Relaxed structures from a DFT study of a Si dangling bond (backed by two O and one Si) near the interface of SiO2 on Si(001) (model 2)

They can include metastable forms and reference structures, such as a clean host or a free molecule. Learned potentials proposed many of the starting structures, and made any amorphous part.

A periodic cell (H5O84Si167, charge -1), relaxed in r2SCAN:
256
Lattice="12.1738 0 0 0 12.1738 0 0.0833 -0.0539 29.9199" pbc="T T T"
H 12.148 8.184 0.046
Si 9.091 6.948 0.193
Si 7.032 10.744 0.53
Si 4.127 5.255 0.667
O 7.877 7.932 0.654
Si 0.958 0.4 0.794
O 8.633 5.572 0.912
H 3.546 1.235 1.128
Si 10.077 3.007 1.078
O 3.897 6.809 1.052
Si 11.188 7.755 1.08
O 2.07 11.422 1.135
Si 4.932 1.763 1.222
Si 0.041 4.096 1.214
Si 10.929 11.638 1.239
Si 7.341 8.842 1.934
O 3.019 9.109 1.878
Si 6.169 0.055 2.208
Si 8.76 4.594 2.224
Si 1.159 2.332 2.28
Si 4.761 3.765 2.366
Si 3.57 7.659 2.411
Si 9.95 1.147 2.468
Si 12.081 6.071 2.456
Si 11.02 9.656 2.456
Si 2.539 10.57 2.452
Si 6.766 4.281 3.528
Si 5.617 8.008 3.505
Si 7.959 0.663 3.626
Si 9.059 9.193 3.615
Si 4.377 11.504 3.615
Si 2.979 3.01 3.673
Si 1.824 6.686 3.697
Si 10.299 5.463 3.814
Si 0.662 10.228 3.824
Si 11.675 1.813 3.864
Si 6.164 6.136 4.894
Si 3.706 1.175 4.974
Si 7.342 2.483 4.979
Si 2.423 4.85 5.043
Si 9.67 7.355 5.041
Si 4.971 9.725 5.016
Si 8.523 10.999 5.016
Si 0.079 12.112 5.129
Si 11.004 3.659 5.15
Si 1.254 8.44 5.168
Si 5.524 1.837 6.342
Si 4.326 5.49 6.302
Si 1.925 0.575 6.419
Si 9.142 3.041 6.421
Si 7.89 6.713 6.405
Si 11.533 7.895 6.433
Si 3.138 9.107 6.405
Si 6.736 10.372 6.407
Si 10.365 11.547 6.407
Si 0.65 4.285 6.477
Si 6.131 0.026 7.744
Si 4.93 3.67 7.704
Si 3.719 7.283 7.744
Si 9.767 1.204 7.765
Si 1.287 2.42 7.766
Si 8.538 4.882 7.764
Si 12.178 6.098 7.82
Si 7.314 8.543 7.77
Si 10.971 9.735 7.785
Si 2.525 10.937 7.781
Si 7.951 0.599 9.128
Si 11.615 1.812 9.108
Si 3.121 3.05 9.098
Si 6.727 4.262 9.128
Si 1.877 6.722 9.119
Si 5.503 7.926 9.137
Si 9.138 9.134 9.133
Si 0.661 10.344 9.112
Si 4.336 11.588 9.139
Si 10.352 5.477 9.159
Si 2.508 4.877 10.444
Si 0.058 -0.008 10.481
Si 3.719 1.238 10.503
Si 7.33 2.413 10.484
Si 10.974 3.622 10.477
Si 6.146 6.111 10.485
Si 9.754 7.33 10.498
Si 1.27 8.544 10.503
Si 4.918 9.764 10.505
Si 8.558 10.959 10.508
Si 0.668 4.262 11.758
Si 4.327 5.49 11.829
Si 11.582 7.963 11.838
Si 10.413 11.554 11.848
Si 1.891 0.588 11.852
Si 5.53 1.83 11.9
Si 9.14 3.013 11.851
Si 7.947 6.737 11.878
Si 3.092 9.183 11.875
Si 6.739 10.353 11.88
Si 1.283 2.453 13.126
Si 12.17 6.073 13.076
Si 9.754 1.174 13.213
Si 4.983 3.707 13.238
Si 8.543 4.869 13.171
Si 3.755 7.336 13.164
Si 7.419 8.588 13.275
Si 11.023 9.777 13.279
Si 2.467 10.969 13.318
Si 6.071 12.139 13.268
Si 1.822 6.768 14.344
Si 11.631 1.849 14.471
Si 3.117 3.039 14.484
Si 10.36 5.501 14.461
Si 7.912 0.528 14.594
Si 5.581 7.934 14.574
Si 6.796 4.347 14.67
Si 9.268 9.129 14.688
Si 0.642 10.385 14.73
Si 4.285 11.511 14.736
Si 2.396 4.936 15.631
Si 10.937 3.64 15.803
Si 7.397 2.425 15.889
Si 9.625 7.15 15.889
Si 1.268 8.42 15.94
Si 12.175 0.166 16.003
Si 3.673 1.282 15.957
Si 6.082 6.17 16.054
Si 4.889 9.59 16.102
Si 8.547 10.957 16.099
Si 0.552 4.525 16.987
Si 3.952 5.97 17.001
Si 11.622 7.392 17.019
Si 10.124 0.242 17.232
Si 5.557 1.937 17.226
Si 9.349 2.576 17.2
Si 1.794 0.958 17.341
Si 3.233 8.259 17.275
O 6.976 6.593 17.396
Si 6.8 9.93 17.472
O 12.218 5.965 17.616
O 5.253 3.275 18.105
H 2.162 12.013 18.245
O 6.008 0.767 18.265
O 11.324 8.257 18.375
Si 1.443 3.046 18.535
Si 7.261 7.777 18.489
O 9.127 3.312 18.68
Si 4.235 4.399 18.687
O 2.997 8.55 18.887
Si 6.045 11.51 19.02
O 2.865 3.624 19.134
O 8.766 7.722 19.157
O 9.744 10.123 19.239
Si 10.132 8.572 19.398
Si 10.444 11.576 19.384
O 4.545 11.259 19.609
O 6.215 7.453 19.716
O 0.42 2.924 19.796
O 12.021 11.548 19.838
O 4.976 5.029 19.98
Si 8.867 3.167 20.271
O 7.067 11.611 20.284
O 7.852 1.938 20.543
Si 2.877 8.306 20.482
O 9.648 0.08 20.631
Si 5.359 6.446 20.66
O 2.306 12.131 20.75
O 1.348 7.926 20.858
O 10.803 8.429 20.862
Si 3.64 11.211 20.943
Si 8.112 0.416 21.029
O 10.272 2.875 21.02
O 8.187 4.47 20.97
O 3.955 7.2 21.008
Si 0.728 12.02 21.125
Si 11.862 2.696 21.206
O 3.212 9.689 21.244
Si 12.094 7.818 21.616
O 0.134 1.228 21.713
O 11.748 6.245 21.739
O 6.258 5.994 21.949
O 4.533 11.716 22.189
O 0.131 3.744 22.346
Si 7.289 4.783 22.295
O 0.645 10.912 22.275
H 7.949 0.28 22.48
O 6.536 3.411 22.757
Si 12.014 5.211 22.932
O 12.152 8.56 23.074
Si 12.182 10.122 23.508
O 8.218 5.21 23.566
Si 4.566 -0.02 23.735
O 1.142 5.744 23.71
O 4.93 1.548 23.758
O 10.695 10.721 23.771
O 10.799 5.272 23.984
Si 6.08 2.618 24.093
O 3.106 11.856 24.373
Si 9.405 4.774 24.582
O 5.681 11.367 24.591
O 9.52 3.158 24.704
O 7.305 1.829 24.825
O 0.955 10.354 24.817
O 8.187 10.624 24.75
O 6.309 8.859 24.945
O 3.231 5.213 25.023
O 5.616 6.326 24.967
Si 9.71 11.077 25.002
O 5.46 3.71 25.104
O 9.647 0.519 25.21
Si 1.644 5.387 25.185
Si 6.707 10.378 25.325
Si 8.815 1.898 25.422
Si 2.355 10.904 25.435
Si 4.737 5.08 25.507
O 0.978 3.962 25.622
Si 6.048 7.585 25.883
O 3.315 9.668 25.853
O 9.197 5.449 26.047
O 1.266 6.616 26.178
O 10.288 10.164 26.206
O 2.913 2.401 26.559
O 7.386 7.245 26.723
O 0.447 1.543 26.814
Si 1.387 2.888 26.771
O 2.101 11.698 26.818
O 4.859 7.892 26.937
O 8.768 2.218 27.006
O 6.656 10.539 26.956
H 3.639 2.645 27.143
O 4.723 5.148 27.125
Si 8.287 6.016 27.259
Si 3.727 8.984 27.27
O 12.006 8.492 27.481
Si 0.895 0.202 27.644
Si 1.083 7.422 27.572
Si 11.11 9.861 27.553
O 7.31 4.807 27.745
O 11.98 11.2 27.839
O 2.417 8.29 27.915
O 5.439 2.911 28.077
O 1.176 3.67 28.154
Si 5.778 4.503 28.15
O 5.502 0.29 28.261
O 4.406 10.054 28.294
Si 5.827 10.862 28.342
O 9.291 0.146 28.485
Si 8.883 1.715 28.522
O 9.168 6.581 28.503
O 0.919 6.264 28.712
O 9.99 9.773 28.747
Si 5.869 1.668 29.04
O 1.304 0.701 29.134
O 7.465 1.812 29.286
Si 1.327 4.782 29.295
O 9.885 2.646 29.385
O 5.511 5.125 29.608
Si 9.395 11.088 29.575
O 2.898 4.74 29.748

A periodic cell (H5O84Si167, charge -1), relaxed in r2SCAN:
256
Lattice="12.1738 0 0 0 12.1738 0 0.0833 -0.0539 29.9199" pbc="T T T"
H 12.123 8.182 0.05
Si 9.069 6.948 0.201
Si 7.03 10.747 0.535
Si 4.104 5.249 0.659
O 7.852 7.931 0.655
Si 0.933 0.412 0.814
O 8.606 5.573 0.919
O 3.858 6.8 1.049
H 3.527 1.235 1.109
Si 10.061 3.011 1.101
Si 11.163 7.759 1.085
O 2.044 11.427 1.135
Si 4.913 1.761 1.214
Si 0.023 4.101 1.22
Si 10.91 11.647 1.26
Si 7.316 8.842 1.933
O 2.984 9.105 1.874
Si 6.147 0.054 2.207
Si 8.732 4.597 2.232
Si 1.132 2.338 2.296
Si 4.735 3.762 2.362
Si 3.538 7.654 2.406
Si 2.512 10.569 2.448
Si 9.919 1.151 2.485
Si 12.053 6.074 2.46
Si 10.992 9.657 2.462
Si 6.734 4.281 3.529
Si 5.584 8.006 3.498
Si 7.925 0.666 3.634
Si 9.028 9.194 3.615
Si 4.351 11.502 3.61
Si 2.956 3.012 3.676
Si 1.794 6.684 3.699
Si 10.27 5.468 3.817
Si 0.635 10.23 3.822
Si 11.645 1.819 3.875
Si 6.124 6.134 4.891
Si 3.675 1.17 4.971
Si 7.302 2.486 4.985
Si 2.388 4.847 5.046
Si 9.634 7.358 5.042
Si 4.936 9.72 5.011
Si 8.488 10.999 5.014
Si 0.046 12.112 5.128
Si 10.966 3.664 5.154
Si 1.22 8.439 5.163
Si 5.482 1.839 6.347
Si 4.286 5.49 6.305
Si 1.892 0.573 6.415
Si 9.103 3.046 6.421
Si 7.85 6.713 6.4
Si 11.498 7.901 6.426
Si 3.1 9.103 6.399
Si 6.7 10.367 6.402
Si 10.33 11.549 6.401
Si 0.612 4.282 6.48
Si 6.091 0.021 7.736
Si 4.876 3.67 7.712
Si 3.676 7.282 7.744
Si 9.73 1.206 7.755
Si 1.245 2.411 7.766
Si 8.493 4.885 7.762
Si 12.139 6.104 7.81
Si 7.274 8.539 7.767
Si 10.932 9.738 7.779
Si 2.48 10.929 7.771
Si 7.915 0.595 9.109
Si 11.574 1.795 9.11
Si 3.061 3.051 9.112
Si 6.678 4.264 9.124
Si 10.315 5.481 9.145
Si 1.827 6.728 9.118
Si 5.459 7.93 9.133
Si 9.103 9.13 9.124
Si 0.616 10.345 9.11
Si 4.287 11.582 9.12
Si 3.66 1.216 10.488
Si 7.282 2.405 10.46
Si 10.942 3.624 10.452
Si 2.439 4.889 10.455
Si 6.09 6.113 10.48
Si 9.719 7.328 10.492
Si 1.219 8.548 10.505
Si 4.865 9.769 10.494
Si 8.518 10.956 10.489
Si 12.182 12.15 10.498
Si 9.116 2.989 11.797
Si 0.598 4.268 11.786
Si 4.263 5.502 11.823
Si 6.69 10.381 11.848
Si 1.843 0.58 11.861
Si 5.479 1.801 11.861
Si 7.901 6.746 11.856
Si 11.539 7.954 11.854
Si 3.035 9.2 11.866
Si 10.357 11.515 11.863
Si 1.243 2.455 13.133
Si 8.492 4.841 13.095
Si 12.124 6.087 13.132
Si 9.704 1.163 13.179
Si 4.9 3.668 13.168
Si 3.681 7.357 13.155
Si 7.341 8.613 13.229
Si 10.963 9.731 13.325
Si 2.412 10.964 13.336
Si 6.026 12.145 13.265
Si 11.586 1.802 14.431
Si 1.791 6.764 14.399
Si 3.08 3.05 14.492
Si 6.727 4.282 14.532
Si 10.269 5.45 14.46
Si 5.504 7.992 14.529
Si 7.884 0.546 14.573
Si 9.118 9.198 14.715
Si 4.243 11.504 14.735
Si 0.588 10.35 14.764
Si 2.554 4.997 15.685
Si 7.392 2.451 15.848
Si 10.956 3.606 15.756
Si 6.346 6.221 15.818
Si 3.66 1.287 15.944
Si 9.394 7.134 15.873
Si 12.124 0.148 16.002
Si 1.145 8.367 16.014
Si 4.883 9.623 16.128
Si 8.423 11.019 16.143
O 7.879 6.617 16.407
Si 0.611 4.473 16.911
Si 4.227 6.043 17.047
Si 10.074 0.271 17.235
Si 5.56 1.966 17.197
Si 9.348 2.607 17.181
Si 11.46 7.278 17.167
Si 1.782 0.896 17.314
Si 3.234 8.251 17.296
O 12.124 5.835 17.567
Si 6.791 9.876 17.553
O 5.306 3.325 18.063
H 2.153 11.938 18.201
O 5.996 0.831 18.257
Si 1.441 2.979 18.468
O 9.149 3.386 18.642
O 11.267 7.953 18.62
Si 4.254 4.38 18.697
O 3.02 8.519 18.911
O 2.87 3.577 18.998
Si 6.032 11.55 18.975
O 9.956 10.129 19.123
Si 10.491 11.63 19.384
O 6.329 6.991 19.608
Si 10.214 8.625 19.629
O 4.534 11.33 19.596
O 0.443 2.921 19.749
O 8.807 7.849 19.67
Si 7.212 8.421 19.763
O 12.062 11.677 19.855
O 4.819 4.868 20.129
Si 8.903 3.199 20.236
O 7.053 11.688 20.239
O 7.901 1.961 20.468
Si 2.966 8.307 20.518
O 9.643 0.03 20.648
Si 5.363 6.284 20.696
O 2.339 -0.003 20.781
Si 3.674 11.245 20.95
Si 8.111 0.446 20.997
O 10.308 2.87 20.966
O 8.237 4.477 20.989
O 4.061 7.215 21.018
O 1.462 7.896 20.959
O 11.026 8.743 21.023
Si 11.897 2.745 21.173
O 3.265 9.714 21.241
Si 0.765 12.095 21.162
Si 12.22 7.928 21.739
O 0.197 1.315 21.755
O 11.699 6.4 21.817
O 6.231 5.878 22.019
O 0.14 3.864 22.249
O 4.557 11.735 22.21
Si 7.337 4.732 22.324
O 0.666 10.988 22.314
H 7.928 0.35 22.449
O 6.652 3.322 22.772
Si 12.011 5.285 22.928
O 0.165 8.624 23.213
O 8.244 5.199 23.594
Si 12.238 10.203 23.569
O 1.153 5.776 23.71
Si 4.596 -0.007 23.754
O 4.958 1.559 23.789
O 10.719 10.73 23.794
O 10.823 5.261 24.01
Si 6.13 2.599 24.118
O 3.143 11.896 24.417
Si 9.43 4.761 24.607
O 5.705 11.375 24.611
O 9.542 3.145 24.72
O 8.21 10.633 24.766
O 7.324 1.803 24.889
O 0.958 10.499 24.899
O 3.244 5.192 25.002
O 5.608 6.348 24.958
O 6.33 8.867 24.952
Si 9.732 11.077 25.023
O 5.515 3.737 25.081
Si 1.66 5.39 25.176
O 9.68 0.517 25.251
Si 6.729 10.382 25.336
Si 8.843 1.891 25.454
Si 4.752 5.083 25.488
Si 2.392 10.969 25.496
O 0.98 3.968 25.605
Si 6.055 7.591 25.882
O 3.314 9.695 25.884
O 9.217 5.432 26.074
O 1.3 6.608 26.192
O 10.301 10.157 26.227
O 2.922 2.45 26.564
O 7.392 7.232 26.717
O 0.462 1.545 26.808
Si 1.384 2.903 26.764
O 4.87 7.902 26.939
O 2.168 11.748 26.895
O 8.803 2.234 27.032
O 6.673 10.535 26.97
O 4.73 5.148 27.108
H 3.633 2.657 27.18
Si 8.289 6.009 27.267
Si 3.739 8.988 27.286
O 12.028 8.493 27.489
Si 1.102 7.421 27.58
Si 11.134 9.863 27.566
Si 0.91 0.223 27.666
O 7.31 4.804 27.76
O 12.012 11.201 27.841
O 2.435 8.284 27.933
O 5.436 2.912 28.077
O 1.137 3.682 28.144
Si 5.773 4.505 28.146
O 5.508 0.29 28.262
O 4.421 10.05 28.317
Si 5.838 10.863 28.348
O 9.291 0.146 28.496
Si 8.887 1.715 28.541
O 9.161 6.582 28.514
O 0.917 6.271 28.725
O 10.017 9.779 28.764
Si 5.868 1.67 29.039
O 1.267 0.743 29.163
O 7.463 1.814 29.293
Si 1.307 4.78 29.294
O 9.884 2.643 29.41
O 5.489 5.127 29.602
Si 9.399 11.087 29.583
O 2.881 4.717 29.743

A periodic cell (H5O84Si167, net moment 1 μB), relaxed in r2SCAN:
256
Lattice="12.1738 0 0 0 12.1738 0 0.0833 -0.0539 29.9199" pbc="T T T"
H 12.139 8.184 0.05
Si 9.08 6.951 0.196
Si 7.026 10.746 0.528
Si 4.122 5.254 0.668
O 7.865 7.935 0.658
Si 0.95 0.4 0.796
O 8.62 5.576 0.918
H 3.536 1.235 1.123
Si 10.068 3.007 1.076
O 3.889 6.807 1.059
Si 11.177 7.756 1.083
O 2.059 11.421 1.141
Si 4.922 1.762 1.217
Si 0.032 4.096 1.212
Si 10.919 11.639 1.241
Si 7.328 8.845 1.933
O 3.005 9.105 1.886
Si 6.158 0.054 2.207
Si 8.747 4.592 2.222
Si 1.146 2.332 2.281
Si 4.749 3.761 2.367
Si 3.558 7.655 2.415
Si 9.936 1.147 2.468
Si 12.067 6.069 2.457
Si 11.007 9.657 2.458
Si 2.527 10.568 2.455
Si 6.753 4.278 3.528
Si 5.605 8.006 3.507
Si 7.945 0.661 3.625
Si 9.045 9.192 3.615
Si 4.366 11.502 3.615
Si 2.966 3.007 3.672
Si 1.81 6.681 3.699
Si 10.286 5.46 3.814
Si 0.648 10.225 3.825
Si 11.661 1.811 3.863
Si 6.149 6.132 4.893
Si 3.691 1.171 4.974
Si 7.326 2.48 4.98
Si 2.408 4.844 5.044
Si 9.656 7.353 5.039
Si 4.956 9.722 5.016
Si 8.508 10.998 5.014
Si 10.989 3.656 5.149
Si 0.063 12.11 5.128
Si 1.239 8.436 5.168
Si 5.507 1.834 6.343
Si 4.31 5.486 6.301
Si 1.908 0.571 6.419
Si 9.128 3.037 6.42
Si 7.875 6.71 6.403
Si 11.517 7.892 6.432
Si 3.122 9.103 6.404
Si 6.721 10.369 6.406
Si 10.349 11.545 6.404
Si 0.634 4.279 6.477
Si 6.115 0.023 7.743
Si 4.911 3.667 7.705
Si 3.704 7.278 7.742
Si 9.751 1.2 7.764
Si 1.268 2.414 7.767
Si 8.524 4.878 7.761
Si 12.164 6.094 7.816
Si 7.299 8.54 7.768
Si 10.955 9.733 7.782
Si 2.508 10.932 7.779
Si 7.936 0.595 9.125
Si 11.597 1.804 9.112
Si 3.1 3.046 9.1
Si 6.713 4.256 9.123
Si 1.86 6.718 9.117
Si 5.488 7.923 9.134
Si 9.124 9.132 9.13
Si 0.643 10.341 9.11
Si 4.318 11.586 9.135
Si 10.339 5.471 9.154
Si 2.489 4.876 10.444
Si 0.047 -0.014 10.486
Si 3.701 1.233 10.501
Si 7.314 2.408 10.481
Si 10.959 3.618 10.477
Si 6.13 6.105 10.477
Si 9.743 7.326 10.49
Si 1.253 8.541 10.499
Si 4.899 9.762 10.498
Si 8.544 10.955 10.506
Si 9.127 2.999 11.847
Si 0.65 4.252 11.764
Si 4.313 5.483 11.821
Si 11.566 7.955 11.837
Si 1.879 0.587 11.856
Si 5.515 1.824 11.894
Si 7.934 6.734 11.864
Si 3.071 9.186 11.867
Si 6.719 10.36 11.871
Si 10.396 11.552 11.852
Si 1.272 2.45 13.138
Si 12.167 6.073 13.084
Si 3.734 7.333 13.142
Si 9.744 1.171 13.221
Si 4.958 3.696 13.229
Si 8.502 4.857 13.154
Si 7.377 8.579 13.252
Si 11.023 9.769 13.279
Si 2.456 10.968 13.318
Si 6.056 12.139 13.268
Si 10.346 5.416 14.438
Si 1.827 6.752 14.35
Si 11.625 1.837 14.48
Si 3.109 3.033 14.497
Si 7.896 0.537 14.593
Si 5.544 7.937 14.557
Si 6.768 4.328 14.656
Si 9.199 9.209 14.66
Si 0.634 10.39 14.737
Si 4.273 11.514 14.738
Si 2.433 4.943 15.653
Si 9.882 7.256 15.738
Si 10.959 3.621 15.838
Si 7.397 2.428 15.894
Si 1.327 8.434 15.922
Si 12.171 0.162 16.022
Si 3.671 1.278 15.969
Si 6.096 6.178 16.02
Si 4.897 9.6 16.098
Si 8.525 10.993 16.128
Si 0.588 4.516 17.006
Si 3.995 5.978 17.04
Si 11.752 7.413 17.082
Si 5.562 1.929 17.231
Si 9.345 2.574 17.218
O 7.178 6.669 17.207
Si 10.125 0.247 17.256
Si 3.267 8.269 17.29
Si 1.798 0.938 17.357
Si 6.797 9.939 17.482
O 0.081 5.957 17.651
O 5.267 3.271 18.108
O 6.026 0.76 18.263
H 2.165 11.984 18.25
Si 7.319 7.769 18.423
O 11.386 8.288 18.394
Si 1.451 3.02 18.555
O 9.122 3.318 18.688
Si 4.246 4.376 18.713
O 2.994 8.578 18.885
Si 6.047 11.514 19.04
O 2.876 3.601 19.138
O 8.831 7.714 19.071
O 9.761 10.123 19.243
Si 10.17 8.581 19.404
Si 10.449 11.582 19.409
O 6.257 7.34 19.592
O 4.546 11.271 19.617
O 0.424 2.917 19.807
O 12.027 11.561 19.843
O 4.973 4.989 20.019
Si 8.872 3.163 20.284
O 7.077 11.606 20.293
O 7.857 1.932 20.546
Si 2.898 8.319 20.484
Si 5.393 6.426 20.632
O 9.65 0.068 20.658
O 2.311 -0.038 20.755
O 1.375 7.919 20.863
O 10.824 8.418 20.866
O 10.279 2.86 21.019
O 8.202 4.471 20.977
O 4.013 7.227 20.959
Si 3.647 11.222 20.959
Si 8.113 0.414 21.051
Si 0.735 12.02 21.139
Si 11.868 2.691 21.224
O 3.226 9.696 21.252
Si 12.119 7.811 21.628
O 0.14 1.225 21.729
O 11.769 6.24 21.736
O 6.302 6.024 21.924
O 4.543 11.729 22.197
Si 7.304 4.794 22.303
O 0.65 10.9 22.272
O 0.133 3.743 22.355
H 7.939 0.282 22.498
O 6.528 3.433 22.753
Si 12.023 5.213 22.942
O 12.168 8.556 23.08
Si 12.189 10.121 23.517
O 8.226 5.215 23.575
Si 4.573 -0.007 23.748
O 1.151 5.747 23.714
O 4.936 1.562 23.759
O 10.7 10.716 23.771
O 10.802 5.285 23.983
Si 6.086 2.632 24.093
O 3.111 11.864 24.377
Si 9.415 4.779 24.593
O 5.69 11.38 24.597
O 9.537 3.164 24.709
O 7.319 1.84 24.805
O 0.962 10.361 24.82
O 8.192 10.629 24.751
O 6.311 8.866 24.943
O 3.235 5.207 25.024
O 5.612 6.335 24.961
Si 9.715 11.079 25.004
O 5.476 3.721 25.11
O 9.656 0.523 25.203
Si 1.649 5.388 25.192
Si 6.712 10.383 25.329
Si 8.824 1.902 25.419
Si 2.361 10.912 25.442
Si 4.741 5.086 25.511
O 0.974 3.964 25.621
Si 6.049 7.591 25.881
O 3.32 9.674 25.856
O 9.204 5.45 26.057
O 1.272 6.616 26.182
O 10.293 10.167 26.208
O 2.912 2.409 26.555
O 7.389 7.245 26.715
O 0.446 1.544 26.815
Si 1.384 2.89 26.771
O 2.103 11.704 26.825
O 4.863 7.897 26.937
O 8.763 2.215 27.003
O 6.66 10.541 26.96
H 3.635 2.645 27.147
O 4.727 5.158 27.128
Si 8.286 6.02 27.263
Si 3.73 8.986 27.273
O 12.009 8.494 27.484
Si 0.894 0.206 27.648
Si 1.086 7.425 27.576
Si 11.112 9.862 27.557
O 7.311 4.811 27.751
O 11.98 11.202 27.844
O 2.42 8.291 27.918
O 5.436 2.916 28.076
O 1.173 3.673 28.154
Si 5.778 4.507 28.153
O 5.499 0.293 28.258
O 4.407 10.056 28.298
Si 5.825 10.865 28.341
O 9.285 0.146 28.484
Si 8.877 1.714 28.52
O 9.162 6.587 28.509
O 0.918 6.267 28.717
O 9.989 9.773 28.749
Si 5.865 1.671 29.036
O 1.299 0.706 29.14
O 7.46 1.813 29.287
Si 1.322 4.784 29.295
O 9.879 2.644 29.384
O 5.508 5.123 29.614
Si 9.39 11.087 29.572
O 2.892 4.737 29.755
